Relaxed point defects in VCaO2 (I41/amd)

Each is one defect in a periodic cell, named by the atoms that it adds and removes. Nearby atoms may have rearranged, and its site needn't be the most stable one. Unless it was free, the lattice is the bulk crystal's, which may come from another functional.

One V vacancy (Ca20O40V19, net moment 5 μB), relaxed in r2SCAN+U:
79
Lattice="-4.566 0 9.0397 -9.132 4.566 0 -25.113 2.283 -4.5199" pbc="T T T"
O -29.679 4.566 -4.434
O -20.535 2.278 -2.485
Ca -22.894 2.284 -2.285
O -15.979 2.331 -2.342
V -29.678 4.568 -2.29
V -25.112 4.559 -2.255
V -20.544 4.58 -2.267
O -25.108 2.282 -2.202
Ca -18.237 2.276 -2.243
O -27.406 4.559 -2.171
O -22.823 4.56 -2.16
O -29.682 4.57 -0.127
O -25.104 4.566 -0.074
O -20.56 4.562 -0.108
O -15.861 4.576 -0.083
O -11.799 4.565 -0.132
Ca -25.106 2.283 0.042
Ca -20.548 2.27 -0.003
Ca -15.982 2.271 0.005
Ca -11.359 2.313 -0.001
Ca -6.91 2.332 0.004
V -27.401 4.549 -0.002
V -18.271 4.518 0.004
V -31.955 4.568 0.001
V -22.825 4.563 0
V -13.731 4.564 -0.009
O -9.128 2.025 0.138
O -18.266 2.24 0.095
O -27.397 2.283 0.082
O -22.815 2.285 0.101
O -13.695 2.325 0.089
O -13.709 4.57 2.008
V -27.418 2.285 2.245
V -13.692 2.269 2.243
O -27.396 4.547 2.165
O -18.269 4.521 2.182
O -31.962 4.56 2.165
O -22.829 4.567 2.166
Ca -11.34 4.563 2.222
V -22.804 2.28 2.263
O -20.55 2.281 2.343
V -18.274 2.268 2.265
V -9.133 2.287 2.268
Ca -29.678 4.517 2.311
Ca -25.117 4.578 2.271
Ca -20.545 4.571 2.251
Ca -16.013 4.571 2.272
O -15.974 2.286 2.359
O -11.424 2.289 2.352
O -6.837 2.286 2.355
O -25.049 2.284 2.46
O -27.01 2.284 4.4
O -22.947 2.279 4.44
O -18.251 2.279 4.427
O -13.706 2.285 4.406
V -25.078 2.285 4.523
V -20.547 2.331 4.521
V -15.979 2.283 4.522
V -11.421 2.299 4.519
O -9.128 2.279 4.45
Ca -31.902 4.52 4.52
Ca -27.456 4.531 4.523
Ca -22.827 4.59 4.534
Ca -18.275 4.565 4.527
Ca -13.693 4.567 4.466
O -25.116 4.524 4.619
O -20.552 4.609 4.622
O -15.987 4.563 4.606
O -29.685 4.824 4.655
O -15.983 2.288 6.682
O -11.415 2.301 6.689
O -13.7 4.567 6.706
Ca -18.265 2.267 6.774
Ca -13.699 2.336 6.837
Ca -9.132 2.283 6.787
V -20.567 4.582 6.781
V -15.965 4.565 6.76
O -22.835 4.566 6.874
O -18.32 4.566 6.953
